Relaxed crystal structures

B2S3 (Cmcm), relaxed in r2SCAN:
{"group": "Cmcm", "cell": {"a": 7.432, "b": 6.387, "c": 9.653}, "sites": [["B", "8f", 0, 0.0867, 0.0992], ["S", "4c", 0, 0.2529, 0.25], ["S", "8f", 0, 0.8032, 0.0762]]}
